Relaxed structures: Pnma GdScO3(001) on Amm2 BaTiO3(010)

1 cell of GdScO3(001) on 2 of BaTiO3(010), with [100] along [001]; the film is strained by +0.4% and −1.0% in the plane and +0.3% along its normal. The learned potential PET-MAD placed the film on the substrate, for up to three pairs of terminations. DFT then relaxed up to 6 Å on each side of the interface, with the rest of the substrate held and the rest of the film rigid, and the same atoms of each slab alone.

The interface (14 Ba, 14 Gd, 84 O, 14 Sc and 14 Ti atoms), relaxed in r2SCAN+rVV10:
140
Lattice="0 5.6833 0 -7.9432 0 0 0 0 51.2" pbc="T T F"
O -5.959 1.417 6.557
O -1.988 1.417 6.557
Ba -7.94 0.006 7.617
Ba -3.968 0.006 7.617
O -3.977 3.015 7.714
O -0.005 3.015 7.714
Ti -5.948 2.628 7.8
Ti -1.976 2.628 7.8
O -5.961 4.432 9.1
O -1.989 4.432 9.1
O -5.957 1.513 9.22
O -1.985 1.513 9.22
O -3.975 0.065 10.55
O -0.003 0.065 10.55
Ti -5.951 5.599 10.546
Ti -1.98 5.599 10.546
Ba -7.94 2.854 10.6
Ba -3.969 2.854 10.6
O -5.957 1.513 12.01
O -1.986 1.513 12.01
O -5.957 4.354 11.963
O -1.986 4.354 11.963
Ba -3.972 0.007 13.404
Ba 0 0.007 13.404
Ti -5.957 2.783 13.404
Ti -1.986 2.783 13.404
O -3.972 2.919 13.404
O 0 2.919 13.404
O -5.957 1.513 14.797
O -1.986 1.513 14.797
O -5.957 4.354 14.844
O -1.986 4.354 14.844
O -3.972 0.078 16.238
O 0 0.078 16.238
Ba -3.972 2.849 16.238
Ba 0 2.849 16.238
Ti -5.957 5.625 16.238
Ti -1.986 5.625 16.238
O -5.957 4.354 17.632
O -1.986 4.354 17.632
O -5.957 1.513 17.678
O -1.986 1.513 17.678
Ba -3.972 0.007 19.072
Ba 0 0.007 19.072
Ti -5.957 2.783 19.072
Ti -1.986 2.783 19.072
O -3.972 2.919 19.072
O 0 2.919 19.072
O -5.958 1.518 20.457
O -1.975 1.518 20.457
O -5.959 4.363 20.528
O -1.971 4.363 20.527
O -7.911 0.077 21.94
O -3.944 0.077 21.869
Ba -3.982 2.87 21.903
Ba -0.012 2.854 21.888
Ti -6.001 5.648 21.916
Ti -2.049 5.648 21.915
O -5.894 1.535 23.309
O -2.037 1.535 23.312
O -5.907 4.382 23.337
O -2.027 4.381 23.337
O -7.94 2.896 24.616
Ba -3.98 0.069 24.689
Ba -0.007 5.647 24.7
Ti -6.022 2.808 24.771
Ti -1.939 2.807 24.775
O -3.965 2.94 25.004
O -6.141 1.447 26.012
O -1.797 1.448 26.015
O -6.225 4.052 26.367
O -1.715 4.052 26.368
Gd -3.976 3.136 27.349
O -3.972 5.41 27.257
Gd 0 2.692 27.39
Sc -5.934 0.116 27.652
Sc -2.012 0.114 27.655
O -0.001 0.462 28.068
O -5.437 1.928 28.6
O -2.521 1.923 28.602
O -5.643 4.873 29.404
O -2.3 4.869 29.41
O -0.005 3.281 29.518
Gd -3.971 0.525 30.192
Sc -5.959 3.024 30.285
Sc -1.993 3.018 30.287
Gd -0.002 5.495 30.384
O -3.979 2.734 30.95
O -6.503 1.33 31.369
O -1.461 1.307 31.356
O -6.503 4.158 31.95
O -1.453 4.102 31.977
O -3.968 5.541 32.329
Gd -0.01 2.684 32.914
Sc -5.968 0.181 33.021
Sc -1.995 0.18 33.022
Gd -3.984 3.361 33.126
O -0.027 0.499 33.711
O -5.435 1.888 34.094
O -2.543 1.94 34.066
O -5.435 4.73 34.683
O -2.542 4.783 34.71
O -0.026 3.34 35.065
Gd -3.982 0.52 35.651
Sc -5.968 3.023 35.755
Sc -1.998 3.024 35.754
Gd -0.009 5.526 35.86
O -3.97 2.701 36.446
O -6.503 1.317 36.828
O -1.455 1.261 36.799
O -1.453 4.102 37.446
O -6.503 4.158 37.419
O -3.968 5.541 37.798
Gd -0.01 2.684 38.384
Sc -5.968 0.181 38.49
Sc -1.995 0.18 38.491
Gd -3.984 3.361 38.595
O -0.027 0.499 39.181
O -2.543 1.94 39.536
O -5.435 1.888 39.563
O -5.382 4.743 40.13
O -2.575 4.769 40.149
O -0.015 3.359 40.488
Gd -3.988 0.549 41.078
Sc -5.993 3.065 41.198
Sc -1.986 3.068 41.196
Gd -0.028 5.519 41.357
O -3.991 2.694 41.875
O -6.457 1.289 42.168
O -1.557 1.274 42.154
O -6.53 4.24 42.814
O -1.447 4.231 42.82
O -3.992 5.503 43.635
Sc -6.026 0.397 43.904
Sc -1.956 0.396 43.907
Gd -0.013 2.767 43.884
Gd -3.988 3.229 43.953
O -0.021 0.492 44.434
O -5.793 2.267 44.678
O -2.184 2.263 44.68

The strained slab of Pnma GdScO3(001) alone (14 Gd, 42 O and 14 Sc atoms), relaxed in r2SCAN+rVV10:
70
Lattice="0 5.6833 0 -7.9432 0 0 0 0 32" pbc="T T F"
O -6.142 3.832 7.02
O -1.81 3.832 7.022
O -3.975 5.614 7.325
Sc -5.918 0 7.824
Gd -0.004 2.832 7.771
Gd -3.977 3.31 7.821
Sc -2.033 5.682 7.828
O -0.004 0.525 8.119
O -5.449 1.834 8.907
O -2.507 1.833 8.906
O -5.524 4.785 9.561
O -2.423 4.785 9.568
O -0.006 3.337 9.88
Gd -3.973 0.544 10.39
Sc -5.948 3.006 10.547
Sc -2.007 3 10.55
Gd -0.001 5.531 10.63
O -3.98 2.742 11.213
O -6.518 1.323 11.614
O -1.447 1.299 11.599
O -1.454 4.126 12.224
O -6.504 4.182 12.197
O -3.969 5.565 12.575
Gd -0.01 2.708 13.161
Sc -5.968 0.205 13.267
Sc -1.996 0.204 13.268
Gd -3.985 3.386 13.373
O -0.027 0.523 13.958
O -5.435 1.912 14.34
O -2.544 1.964 14.313
O -5.436 4.754 14.93
O -2.542 4.807 14.957
O -0.027 3.364 15.312
Gd -3.982 0.545 15.897
Sc -5.969 3.047 16.002
Sc -1.998 3.048 16.001
Gd -0.01 5.55 16.107
O -3.97 2.725 16.693
O -1.456 1.285 17.046
O -6.504 1.341 17.074
O -1.454 4.126 17.693
O -6.504 4.182 17.666
O -3.969 5.565 18.045
Gd -0.01 2.708 18.63
Sc -5.968 0.205 18.737
Sc -1.996 0.204 18.738
Gd -3.985 3.386 18.842
O -0.027 0.523 19.427
O -5.435 1.912 19.81
O -2.544 1.964 19.782
O -5.383 4.767 20.376
O -2.576 4.793 20.395
O -0.016 3.383 20.735
Gd -3.989 0.573 21.325
Sc -5.994 3.089 21.445
Sc -1.986 3.092 21.443
Gd -0.028 5.543 21.604
O -3.991 2.718 22.121
O -6.457 1.313 22.415
O -1.558 1.298 22.401
O -6.531 4.264 23.061
O -1.448 4.255 23.067
O -3.992 5.527 23.881
Gd -0.014 2.791 24.13
Sc -6.027 0.421 24.151
Sc -1.956 0.42 24.154
Gd -3.988 3.253 24.199
O -0.021 0.516 24.68
O -5.793 2.291 24.925
O -2.184 2.287 24.927
